Relaxed structures: P42/mbc PdSe(001) on P4/nmm CaHI(001)

1 cell of PdSe(001) on 8 of CaHI(001), with [010] along [110]; the film is strained by −2.6% and −2.6% in the plane and +3.3% along its normal. The learned potential PET-MAD placed the film on the substrate, for up to three pairs of terminations. DFT then relaxed up to 6 Å on each side of the interface, with the rest of the substrate held and the rest of the film rigid, and the same atoms of each slab alone.

The interface (48 Ca, 48 H, 48 I, 84 Pd and 84 Se atoms), relaxed in r2SCAN+rVV10:
312
Lattice="8.0232 8.0232 0 -8.0232 8.0232 0 0 0 64" pbc="T T F"
I -2.003 4.011 7.076
I 2.009 4.011 7.076
I -6.014 8.022 7.076
I -2.003 8.022 7.076
I 2.009 8.022 7.076
I 6.02 8.022 7.076
I -2.003 12.034 7.076
I 2.009 12.034 7.076
Ca 0.002 2.004 8.668
Ca -4.01 6.016 8.668
Ca 0.002 6.016 8.668
Ca 4.013 6.016 8.668
Ca -4.01 10.027 8.668
Ca 0.002 10.027 8.668
Ca 4.013 10.027 8.668
Ca 0.002 14.039 8.668
H 2.004 2.005 9.881
H -4.01 4.011 9.881
H 0.002 4.011 9.881
H -2.008 6.017 9.881
H 2.004 6.017 9.881
H 6.016 6.017 9.881
H -8.021 8.023 9.881
H -4.01 8.023 9.881
H 0.002 8.023 9.881
H 4.014 8.023 9.881
H -2.008 10.028 9.881
H 2.004 10.028 9.881
H 6.016 10.028 9.881
H -4.009 12.035 9.881
H 0.002 12.035 9.881
H 2.004 14.04 9.881
Ca -2.006 4.012 11.093
Ca 2.006 4.012 11.093
Ca -6.017 8.023 11.093
Ca -2.006 8.023 11.093
Ca 2.006 8.023 11.093
Ca 6.017 8.023 11.093
Ca -2.006 12.035 11.093
Ca 2.006 12.035 11.093
I 0 2.006 12.665
I -4.012 6.017 12.665
I 0 6.017 12.665
I 4.012 6.017 12.665
I -4.012 10.029 12.665
I 0 10.029 12.665
I 4.012 10.029 12.665
I 0 14.04 12.665
I -2.006 4.012 15.85
I 2.006 4.012 15.85
I -6.017 8.023 15.85
I -2.006 8.023 15.85
I 2.006 8.023 15.85
I 6.017 8.023 15.85
I -2.006 12.035 15.85
I 2.006 12.035 15.85
Ca 0 2.006 17.422
Ca -4.012 6.017 17.422
Ca 0 6.017 17.422
Ca 4.012 6.017 17.422
Ca -4.012 10.029 17.422
Ca 0 10.029 17.422
Ca 4.012 10.029 17.422
Ca 0 14.04 17.422
H 0 0 18.636
H -2.006 2.006 18.636
H 2.006 2.006 18.636
H -4.012 4.012 18.636
H 0 4.012 18.636
H 4.012 4.012 18.636
H -6.017 6.017 18.636
H -2.006 6.017 18.636
H 2.006 6.017 18.636
H 6.017 6.017 18.636
H -4.012 8.023 18.636
H 0 8.023 18.636
H 4.012 8.023 18.636
H -2.006 10.029 18.636
H 2.006 10.029 18.636
H 0 12.035 18.636
Ca -2.006 4.012 19.851
Ca 2.006 4.012 19.851
Ca -6.017 8.023 19.851
Ca -2.006 8.023 19.851
Ca 2.006 8.023 19.851
Ca 6.017 8.023 19.851
Ca -2.006 12.035 19.851
Ca 2.006 12.035 19.851
I 0 2.006 21.422
I -4.012 6.017 21.422
I 0 6.017 21.422
I 4.012 6.017 21.422
I -4.012 10.029 21.422
I 0 10.029 21.422
I 4.012 10.029 21.422
I 0 14.04 21.422
I -2.006 4.012 24.608
I 2.006 4.012 24.608
I -6.017 8.023 24.608
I -2.006 8.023 24.608
I 2.006 8.023 24.608
I 6.017 8.023 24.608
I -2.006 12.035 24.608
I 2.006 12.035 24.608
Ca 0.003 2.014 26.157
Ca -4.018 6.011 26.157
Ca -0.002 6.013 26.19
Ca 3.999 6.023 26.17
Ca -4.015 10.024 26.168
Ca 0.01 10.025 26.171
Ca 4.011 10.036 26.19
Ca 0.001 14.048 26.168
H -0.006 0.025 27.373
H -1.977 2.023 27.396
H 2.004 2.012 27.373
H -4.007 4.031 27.396
H -0.009 3.995 27.397
H 4.003 4.009 27.363
H -2.038 6.003 27.396
H 1.999 6.02 27.376
H 6.009 6.029 27.366
H -4.009 8.002 27.373
H 0.005 8.023 27.373
H 4.003 8.026 27.372
H -2.002 10.019 27.368
H 2.009 10.029 27.376
H 0.005 12.04 27.364
H 2.004 14.037 27.372
Ca -2.008 12.036 28.52
Ca -2.009 4.014 28.62
Ca 2 4.027 28.591
Ca -6.019 8.025 28.559
Ca -1.988 8.002 28.566
Ca 2.004 8.025 28.605
Ca 5.994 8.047 28.563
Ca 2.009 12.023 28.591
I -3.929 10.019 30.047
I -0.088 14.056 30.044
I -0.045 6.018 30.133
I 4.052 10.03 30.134
I 3.983 5.995 30.159
I 0.023 10.059 30.161
I 0.116 1.984 30.256
I -4.135 6.048 30.255
Pd -6.506 6.694 32.173
Pd -5.585 9.438 32.165
Pd 2.326 4.197 32.535
Pd 1.632 11.94 32.541
Se -1.937 2.449 33.575
Se -2.131 5.669 33.581
Se -3.831 8.509 33.591
Se -0.241 15.651 33.59
Se 1.346 6.062 33.688
Se 2.61 10.077 33.693
Se -0.488 12.016 33.774
Se -3.582 12.141 33.778
Pd -3.843 3.923 33.898
Pd -0.225 4.194 33.896
Se 4.252 7.609 33.91
Se -0.298 8.526 33.911
Pd -2.12 10.17 33.884
Pd -1.95 13.988 33.886
Se 1.433 2.384 34.133
Se -5.501 5.731 34.14
Pd -1.388 7.003 35.507
Pd 5.334 9.144 35.502
Pd 2.683 6.717 35.617
Pd 1.263 9.429 35.619
Pd 0.6 0.674 35.653
Pd 3.04 3.381 35.653
Pd -4.681 7.45 35.656
Pd 0.905 12.762 35.652
Se 1.459 2.366 37.244
Se -5.544 5.762 37.247
Se 4.312 7.627 37.177
Se -0.372 8.526 37.178
Se -2.006 2.486 37.371
Pd -3.872 4.025 37.375
Pd -0.211 4.103 37.376
Se -2.078 5.641 37.374
Pd -2.061 10.24 37.406
Se -3.586 12.108 37.446
Se -0.498 12.067 37.443
Pd -2.023 13.935 37.4
Se 1.483 5.824 37.601
Se -3.799 8.6 37.632
Se 2.457 10.329 37.601
Se -0.287 15.576 37.63
Pd 2.997 4.775 39.22
Pd -2.768 7.07 39.22
Pd 0.585 7.41 39.221
Pd 3.353 8.741 39.22
Pd 6.7 9.079 39.219
Pd -5.408 9.477 39.22
Pd 0.946 11.385 39.217
Pd 1.322 14.701 39.22
Se 1.463 5.79 40.841
Se -3.791 8.601 40.836
Se 2.472 10.363 40.838
Se -0.298 15.574 40.837
Se -2.048 2.484 41.024
Pd -3.868 4.071 41.027
Pd -0.216 4.058 41.027
Se -2.037 5.646 41.022
Pd -2.052 10.26 41.038
Se -3.624 12.096 41.044
Se -0.465 12.078 41.04
Pd -2.034 13.913 41.042
Se 1.443 2.322 41.233
Se -5.531 5.808 41.231
Se 4.254 7.572 41.227
Se -0.318 8.581 41.228
Pd 0.574 0.699 42.85
Pd 2.97 3.35 42.848
Pd 2.632 6.695 42.848
Pd -1.339 7.049 42.849
Pd -4.658 7.428 42.85
Pd 5.274 9.101 42.848
Pd 1.301 9.461 42.846
Pd 0.96 12.809 42.846
Se 1.443 2.323 44.466
Se -5.534 5.807 44.465
Se 4.254 7.571 44.468
Se -0.317 8.582 44.47
Se -2.05 2.483 44.672
Pd -3.87 4.073 44.67
Pd -0.219 4.059 44.668
Se -2.039 5.646 44.672
Pd -2.052 10.261 44.658
Se -3.625 12.094 44.655
Se -0.465 12.081 44.654
Pd -2.037 13.914 44.654
Se 1.462 5.791 44.857
Se -3.79 8.602 44.861
Se 2.473 10.36 44.857
Se -0.298 15.572 44.86
Pd 2.997 4.775 46.478
Pd -2.768 7.07 46.478
Pd 0.585 7.41 46.48
Pd 3.353 8.741 46.479
Pd 6.7 9.079 46.478
Pd -5.408 9.477 46.478
Pd 0.946 11.385 46.476
Pd 1.322 14.701 46.478
Se 1.463 5.79 48.099
Se -3.791 8.601 48.095
Se 2.472 10.363 48.096
Se -0.298 15.574 48.095
Se -2.048 2.484 48.282
Pd -3.868 4.071 48.285
Pd -0.216 4.058 48.286
Se -2.037 5.646 48.281
Pd -2.052 10.26 48.296
Se -3.624 12.096 48.302
Se -0.465 12.078 48.298
Pd -2.034 13.913 48.301
Se 1.443 2.322 48.491
Se -5.531 5.808 48.489
Se 4.254 7.572 48.485
Se -0.318 8.581 48.486
Pd 0.574 0.699 50.108
Pd 2.97 3.35 50.107
Pd 2.632 6.695 50.106
Pd -1.339 7.049 50.107
Pd -4.658 7.428 50.108
Pd 5.274 9.101 50.106
Pd 1.301 9.461 50.105
Pd 0.96 12.809 50.104
Se 1.453 2.317 51.722
Se -5.547 5.813 51.723
Se 4.266 7.555 51.688
Se -0.332 8.599 51.69
Se -2.056 2.493 51.939
Pd -3.882 4.074 51.909
Pd -0.213 4.056 51.906
Se -2.037 5.638 51.937
Pd -2.056 10.251 51.907
Se -3.613 12.088 51.882
Se -0.478 12.089 51.875
Pd -2.037 13.925 51.904
Se 1.444 5.818 52.066
Se -3.766 8.556 52.149
Se 2.488 10.335 52.07
Se -0.325 15.619 52.146
Pd 2.996 4.784 53.662
Pd 0.501 7.454 53.67
Pd 3.417 8.685 53.669
Pd -5.409 9.451 53.732
Pd 0.924 11.365 53.661
Pd 1.303 14.709 53.736
Pd -2.752 7.007 53.793
Pd 6.669 9.136 53.791
Se 1.369 5.747 55.204
Se 2.522 10.365 55.214
Se -3.881 8.498 55.4
Se -0.244 15.648 55.392
Pd -0.248 3.957 55.523
Pd -3.89 4.133 55.541
Pd -2.106 10.143 55.488
Se -3.58 12.095 55.52
Se -0.559 12.061 55.497
Pd -2.027 14.014 55.486
Se 1.332 2.082 55.746
Se -2.118 2.428 55.736
Se -2.018 5.662 55.728
Se -0.504 8.38 55.743
Se -5.463 6.014 55.762
Se 4.394 7.75 55.755
Pd 2.355 4.036 56.682
Pd 1.52 12.082 56.668
Pd 2.535 6.851 56.937
Pd 1.355 9.259 56.942

The strained slab of P42/mbc PdSe(001) alone (84 Pd and 84 Se atoms), relaxed in r2SCAN+rVV10:
168
Lattice="8.0232 8.0232 0 -8.0232 8.0232 0 0 0 38.4" pbc="T T F"
Pd -6.698 6.858 6.891
Pd -5.422 9.305 6.892
Pd 2.332 4.106 7.173
Pd 1.604 12.059 7.175
Se -1.956 2.471 8.094
Se -2.133 5.672 8.098
Se 1.363 6.057 8.162
Se 7.588 7.74 8.208
Se -3.655 8.429 8.204
Se 2.572 10.108 8.163
Se -3.574 12.11 8.329
Se -0.515 12.08 8.328
Pd -3.869 3.936 8.434
Pd -0.221 4.206 8.43
Se 4.176 7.627 8.438
Se -0.243 8.539 8.438
Pd 5.986 5.993 8.475
Pd -2.053 10.174 8.473
Se -5.504 5.791 8.648
Se 1.416 2.354 8.651
Pd -1.342 6.993 10.023
Pd 5.276 9.174 10.02
Pd 2.648 6.716 10.143
Pd 1.285 9.45 10.144
Pd 0.57 0.696 10.22
Pd 3.005 3.381 10.186
Pd -4.658 7.449 10.218
Pd 0.93 12.788 10.184
Se 4.288 7.63 11.7
Se -0.353 8.537 11.702
Se 1.45 2.371 11.8
Se -5.538 5.774 11.798
Se -2.016 2.486 11.905
Pd -3.868 4.039 11.924
Pd -0.221 4.105 11.927
Se -2.073 5.656 11.906
Pd -2.05 10.251 11.918
Pd -2.038 13.939 11.912
Se -3.597 12.107 11.97
Se -0.491 12.083 11.969
Se 1.473 5.823 12.146
Se 2.462 10.343 12.145
Se -3.786 8.615 12.178
Se -0.303 15.575 12.178
Pd 2.996 4.783 13.76
Pd -2.768 7.077 13.76
Pd 0.584 7.418 13.761
Pd 3.352 8.748 13.76
Pd 6.699 9.086 13.759
Pd -5.409 9.485 13.76
Pd 0.945 11.393 13.757
Pd 1.321 14.708 13.76
Se 1.463 5.798 15.381
Se -3.792 8.608 15.376
Se 2.472 10.37 15.378
Se -0.299 15.582 15.377
Se -2.049 2.491 15.563
Pd -3.869 4.078 15.566
Pd -0.217 4.065 15.567
Se -2.038 5.654 15.562
Pd -2.053 10.268 15.577
Se -3.625 12.104 15.583
Se -0.466 12.086 15.58
Pd -2.035 13.921 15.582
Se 1.442 2.329 15.773
Se -5.532 5.816 15.771
Se 4.253 7.58 15.767
Se -0.319 8.589 15.768
Pd 0.573 0.707 17.389
Pd 2.97 3.358 17.388
Pd 2.631 6.702 17.387
Pd -1.339 7.057 17.388
Pd -4.659 7.435 17.39
Pd 5.273 9.108 17.387
Pd 1.301 9.469 17.386
Pd 0.959 12.817 17.386
Se 1.442 2.33 19.006
Se -5.535 5.815 19.005
Se 4.253 7.579 19.007
Se -0.318 8.589 19.01
Se -2.051 2.491 19.212
Pd -3.871 4.08 19.21
Pd -0.22 4.066 19.207
Se -2.039 5.653 19.212
Pd -2.053 10.268 19.198
Se -3.626 12.102 19.194
Se -0.465 12.088 19.194
Pd -2.037 13.921 19.194
Se 1.461 5.798 19.396
Se -3.791 8.609 19.401
Se 2.472 10.367 19.396
Se -0.299 15.58 19.4
Pd 2.996 4.783 21.018
Pd -2.768 7.077 21.018
Pd 0.584 7.418 21.02
Pd 3.352 8.748 21.018
Pd 6.699 9.086 21.017
Pd -5.409 9.485 21.018
Pd 0.945 11.393 21.015
Pd 1.321 14.708 21.018
Se 1.463 5.798 22.639
Se -3.792 8.608 22.634
Se 2.472 10.37 22.636
Se -0.299 15.582 22.635
Se -2.049 2.491 22.822
Pd -3.869 4.078 22.825
Pd -0.217 4.065 22.825
Se -2.038 5.654 22.82
Pd -2.053 10.268 22.835
Se -3.625 12.104 22.842
Se -0.466 12.086 22.838
Pd -2.035 13.921 22.84
Se 1.442 2.329 23.031
Se -5.532 5.816 23.029
Se 4.253 7.58 23.025
Se -0.319 8.589 23.026
Pd 0.573 0.707 24.648
Pd 2.97 3.358 24.646
Pd 2.631 6.702 24.646
Pd -1.339 7.057 24.647
Pd -4.659 7.435 24.648
Pd 5.273 9.108 24.646
Pd 1.301 9.469 24.644
Pd 0.959 12.817 24.644
Se 4.265 7.563 26.228
Se -0.333 8.607 26.229
Se 1.453 2.325 26.261
Se -5.548 5.821 26.263
Pd -3.882 4.082 26.449
Pd -0.213 4.064 26.445
Pd -2.056 10.258 26.447
Se -3.614 12.095 26.421
Se -0.479 12.097 26.415
Pd -2.037 13.933 26.444
Se -2.057 2.501 26.479
Se -2.037 5.645 26.477
Se 1.443 5.825 26.605
Se 2.487 10.342 26.61
Se -3.767 8.564 26.688
Se -0.325 15.627 26.685
Pd 2.995 4.792 28.202
Pd 0.501 7.461 28.21
Pd 3.416 8.693 28.209
Pd 0.923 11.373 28.201
Pd -2.753 7.015 28.333
Pd 6.668 9.144 28.331
Pd -5.41 9.459 28.272
Pd 1.302 14.717 28.276
Se 1.368 5.754 29.744
Se 2.521 10.372 29.754
Se -3.882 8.506 29.94
Se -0.245 15.655 29.932
Pd 5.995 5.998 30.026
Pd -2.107 10.151 30.028
Se -0.56 12.068 30.037
Pd -0.248 3.964 30.063
Pd -3.891 4.141 30.081
Se -3.581 12.103 30.059
Se 1.331 2.089 30.285
Se -2.119 2.436 30.276
Se -2.019 5.67 30.267
Se -5.463 6.022 30.301
Se 4.393 7.757 30.294
Se -0.505 8.388 30.282
Pd 2.354 4.044 31.222
Pd 1.519 12.09 31.208
Pd 2.534 6.858 31.476
Pd 1.355 9.267 31.482
